Relaxed structures from a DFT study of interstitial F in amorphous In-Ga-Zn oxide (In:Ga:Zn = 1:4:1)

They can include metastable forms and reference structures, such as a clean host or a free molecule. Learned potentials proposed many of the starting structures, and made any amorphous part.

A periodic cell (FGa48In12O102Zn12, charge -1), relaxed in r2SCAN:
175
Lattice="13.0809 0 0 0 13.0809 0 0 0 13.0809" pbc="T T T"
O 4.412 8.418 0.068
O 11.391 3.56 0.171
Ga 1.272 10.947 0.19
O 9.187 1.813 0.363
O 2.115 12.589 0.356
O 9.334 8.52 0.557
O 1.437 7.157 0.723
O 3.342 3.757 1.041
O 0.28 1.775 1.13
Ga 4.903 4.73 1.08
O 4.613 11.294 1.154
O 9.286 5.167 1.288
O 11.895 8.453 1.342
O 7.866 12.791 1.288
O 6.431 3.871 1.448
Zn 6.504 11.385 1.422
O 12.538 5.746 1.509
Ga 11.329 12.108 1.486
In 6.724 1.75 1.565
O 0.015 11.762 1.627
Ga 4.945 7.976 1.735
O 1.871 9.953 1.687
Ga 1.334 0.323 1.809
O 6.765 8.259 1.779
Ga 11.004 4.835 1.933
Ga 9.836 1.937 2.118
Ga 10.275 9.018 2.076
O 4.538 6.213 2.161
Ga 0.308 7.356 2.179
O 3.025 1.203 2.337
O 10.358 10.805 2.348
Ga 3.468 10.598 2.406
O 10.539 0.326 2.503
Zn 7.862 4.513 2.524
Ga 2.789 3.002 2.605
O 11.118 3.107 2.741
Zn 8.931 12.058 2.833
Ga 12.799 2.381 2.87
O 8.278 2.474 2.914
Zn 0.45 10.286 3.039
O 1.107 3.536 3.136
O 4.275 9.047 3.114
O 5.905 0.855 3.245
Ga 7.415 8.915 3.338
O 7.219 10.772 3.265
O 0.408 0.754 3.412
O 1.763 6.412 3.545
O 9.208 8.517 3.477
O 3.11 11.883 3.616
Ga 4.179 0.285 3.662
O 10.751 5.635 3.711
Ga 3.504 5.797 3.662
O 0.121 8.42 3.686
O 3.737 3.948 3.915
O 7.713 5.716 3.97
Zn 9.298 6.794 4.287
Zn 7.34 1.624 4.524
Zn 0.846 4.688 4.601
O 8.497 12.689 4.622
O 0.036 11.178 4.719
O 6.348 3.285 4.997
O 6.597 8.6 4.973
Ga 7.075 11.509 5.005
Ga 0.124 12.995 4.99
O 4.377 6.573 5.082
Ga 1.109 7.597 5.053
O 3.859 1.315 5.191
O 12.323 3.512 5.158
In 4.462 8.713 5.192
Ga 10.926 4.687 5.271
O 5.47 12.216 5.339
Ga 7.405 4.713 5.438
O 11.551 0.629 5.519
Ga 4.606 2.973 5.503
O 2.463 8.674 5.737
Ga 9.784 0.34 5.76
O 8.652 1.743 6.033
O 9.195 4.37 6.04
O 1.024 5.97 5.968
O 1.12 0.835 6.247
O 8.993 7.426 6.189
Ga 0.19 10.301 6.32
O 7.858 10.547 6.437
Ga 7.663 8.682 6.501
Ga 4.745 0.265 6.581
O 11.482 5.86 6.623
O 3.723 4.124 6.716
Ga 4.585 5.76 6.709
O 0.138 8.502 6.718
In 12.595 2.187 6.8
O 6.429 5.455 6.83
O 4.708 9.765 7.012
O 5.279 1.896 7.244
O 1.514 11.243 7.161
Ga 9.198 2.968 7.312
O 9.772 12.585 7.42
Ga 10.167 6.799 7.476
O 11.858 10.656 7.481
Ga 0.13 5.618 7.569
Zn 2.048 8.213 7.647
Ga 3.279 10.78 7.59
O 3.565 12.577 7.726
O 0.581 3.811 7.782
Ga 8.213 11.712 7.88
Ga 1.599 13.047 7.91
O 10.838 2.528 7.958
O 4.093 6.911 8.018
O 6.989 8.134 8.134
O 6.843 12.855 8.101
Ga 11.4 12.204 8.233
O 12.64 0.514 8.279
In 2.555 3.367 8.287
Ga 6.627 1.559 8.44
Zn 12.101 8.953 8.408
O 7.854 2.963 8.536
In 7.354 6.123 8.551
O 1.586 6.579 8.62
O 10.302 8.287 8.59
O 9.346 5.636 8.673
O 2.044 1.517 8.939
In 5.038 8.718 8.899
O 2.824 9.577 8.97
O 12.247 6.295 9.082
O 8.636 10.688 9.323
Ga 3.217 6.295 9.7
In 11.514 1.569 9.805
O 0.321 8.973 9.829
O 1.567 12.203 9.837
O 3.249 4.438 9.905
Ga 9.38 9.085 9.945
O 11.095 12.42 10.029
O 6.157 1.885 10.222
O 6.551 5.241 10.158
In 10.792 5.396 10.232
Ga 0.509 7.145 10.181
O 5.399 10.163 10.292
Ga 1.502 10.375 10.331
Zn 7.28 3.462 10.418
O 4.643 7.314 10.481
Ga 1.677 0.822 10.655
O 11.091 3.447 10.665
In 7.241 10.775 10.886
F 9.73 1.359 11.08
O 7.983 8.721 11.06
O 10.737 9.608 11.134
O 2.063 6.762 11.159
O 0.001 1.514 11.253
Ga 11.433 11.317 11.424
Ga 5.982 0.583 11.48
Ga 5.735 6.248 11.46
O 7.649 12.749 11.513
O 4.664 12.422 11.594
O 9.832 6.512 11.673
O 12.493 6.679 11.703
O 2.819 1.709 11.774
O 8.504 4.017 11.803
In 3.063 3.745 11.938
O 2.442 9.99 11.94
O 0.061 10.893 11.875
Ga 9.99 2.994 12.163
In 4.552 10.406 12.241
O 1.016 4.179 12.354
O 4.663 5.084 12.369
Zn 2.641 8.005 12.546
In 11.073 8.029 12.498
Ga 12.972 2.728 12.675
Ga 8.598 5.624 12.71
O 7.061 6.68 12.706
Ga 8.899 0.055 12.805
O 6.797 10.214 12.906
O 10.535 12.196 12.851
Zn 3.768 0.429 13.045
Ga 0.486 5.816 12.968
Ga 7.601 8.519 13.001
O 5.512 1.419 13.063

A periodic cell (FGa48In12O102Zn12, charge -1), relaxed in HSE06:
175
Lattice="13.0809 0 0 0 13.0809 0 0 0 13.0809" pbc="T T T"
O 11.389 3.493 0.141
O 4.396 8.407 0.077
Ga 1.288 10.967 0.185
O 9.173 1.794 0.341
O 2.146 12.593 0.378
O 9.332 8.513 0.562
O 1.421 7.138 0.744
O 3.33 3.746 1.048
O 0.315 1.777 1.099
Ga 4.883 4.72 1.091
O 4.63 11.253 1.14
O 9.28 5.152 1.305
O 11.875 8.44 1.349
O 7.869 12.774 1.29
Zn 6.517 11.359 1.412
O 6.403 3.857 1.466
O 12.507 5.743 1.519
Ga 11.34 12.109 1.477
In 6.714 1.744 1.564
O 0.023 11.767 1.609
Ga 4.938 7.967 1.737
O 1.879 9.969 1.68
Ga 1.355 0.335 1.809
O 6.756 8.246 1.78
Ga 10.977 4.862 1.999
Ga 9.836 1.945 2.083
Ga 10.264 9.024 2.077
O 4.527 6.204 2.169
Ga 0.28 7.359 2.176
O 10.371 10.807 2.339
O 3.008 1.218 2.381
Ga 3.483 10.594 2.399
O 10.543 0.337 2.467
Zn 7.84 4.504 2.534
Ga 2.773 3.014 2.622
O 11.122 3.11 2.718
Ga 12.8 2.38 2.806
Zn 8.945 12.06 2.828
O 8.278 2.464 2.888
Zn 0.46 10.291 3.031
O 1.088 3.531 3.146
O 4.273 9.038 3.116
O 5.902 0.871 3.243
Ga 7.402 8.912 3.335
O 7.223 10.763 3.267
O 0.38 0.756 3.382
O 9.195 8.515 3.466
O 1.761 6.393 3.569
O 3.154 11.877 3.61
Ga 4.181 0.299 3.666
Ga 3.501 5.794 3.677
O 0.134 8.419 3.679
O 10.736 5.64 3.756
O 3.721 3.949 3.934
O 7.717 5.7 3.99
Zn 9.277 6.809 4.308
Zn 7.337 1.644 4.512
Zn 0.812 4.689 4.611
O 8.524 12.66 4.621
O 0.048 11.195 4.705
O 6.343 3.297 5.011
Ga 1.111 7.592 5.049
O 6.586 8.605 4.972
Ga 7.093 11.503 5.002
Ga 0.11 13.012 4.968
O 4.377 6.568 5.095
O 3.874 1.313 5.203
O 12.294 3.539 5.198
In 4.455 8.702 5.187
Ga 10.907 4.706 5.326
O 5.507 12.229 5.347
O 11.547 0.629 5.518
Ga 4.608 2.969 5.523
Ga 7.396 4.718 5.463
O 2.467 8.657 5.729
Ga 9.787 0.328 5.755
O 8.658 1.733 6.01
O 0.982 5.982 5.978
O 9.179 4.367 6.072
O 1.104 0.843 6.229
O 8.98 7.453 6.204
Ga 0.205 10.323 6.303
O 7.855 10.545 6.445
Ga 7.636 8.69 6.507
Ga 4.767 0.263 6.581
O 3.733 4.116 6.742
Ga 4.578 5.759 6.722
O 11.456 5.886 6.664
O 0.147 8.531 6.707
In 12.592 2.191 6.794
O 6.42 5.458 6.851
O 4.694 9.748 7.006
O 1.537 11.257 7.13
O 5.311 1.885 7.24
Ga 9.19 2.936 7.304
O 9.779 12.577 7.414
Ga 10.147 6.841 7.495
O 11.886 10.689 7.467
Ga 0.115 5.629 7.588
Zn 2.045 8.213 7.641
Ga 3.285 10.784 7.583
O 3.579 12.576 7.712
O 0.571 3.82 7.783
O 10.833 2.51 7.941
Ga 8.225 11.707 7.885
Ga 1.622 13.057 7.875
O 4.07 6.908 8.023
O 6.953 8.13 8.127
O 6.862 12.847 8.118
Ga 11.414 12.226 8.223
O 12.646 0.537 8.274
In 2.531 3.397 8.295
Zn 12.125 8.986 8.389
Ga 6.632 1.543 8.453
O 7.869 2.933 8.541
In 7.329 6.14 8.566
O 1.57 6.59 8.627
O 10.329 8.322 8.598
O 9.319 5.705 8.702
O 2.064 1.528 8.899
In 5.014 8.712 8.898
O 2.825 9.589 8.961
O 12.248 6.285 9.119
O 8.633 10.688 9.331
Ga 3.201 6.302 9.71
In 11.513 1.583 9.787
O 0.328 8.993 9.827
O 1.583 12.216 9.813
O 3.216 4.447 9.918
Ga 9.416 9.114 9.957
O 11.121 12.422 10.019
O 6.178 1.863 10.232
O 6.551 5.228 10.158
In 10.771 5.399 10.222
Ga 0.502 7.166 10.193
O 5.41 10.12 10.307
Ga 1.51 10.393 10.329
Zn 7.286 3.455 10.413
O 4.658 7.286 10.468
Ga 1.676 0.842 10.605
O 11.055 3.454 10.627
In 7.241 10.745 10.887
F 9.742 1.35 11.057
O 8.025 8.719 11.062
O 0.013 1.542 11.207
O 2.061 6.794 11.156
O 10.758 9.616 11.16
Ga 11.454 11.33 11.42
Ga 6.015 0.556 11.481
Ga 5.73 6.221 11.463
O 7.664 12.709 11.522
O 4.697 12.394 11.579
O 2.817 1.719 11.735
O 9.861 6.479 11.707
O 12.506 6.718 11.728
O 8.5 4.005 11.816
In 3.048 3.747 11.946
O 2.448 10.003 11.937
O 0.087 10.933 11.862
Ga 9.986 2.974 12.14
In 4.557 10.384 12.242
O 1.011 4.189 12.363
O 4.658 5.064 12.377
In 11.062 8.026 12.508
Ga 12.976 2.721 12.648
Zn 2.615 8.013 12.571
Ga 8.605 5.605 12.721
O 7.072 6.668 12.689
Ga 8.901 0.03 12.817
O 10.545 12.191 12.847
O 6.801 10.185 12.896
Zn 3.772 0.423 12.973
Ga 0.46 5.814 12.982
Ga 7.608 8.501 12.994
O 5.533 1.383 13.06
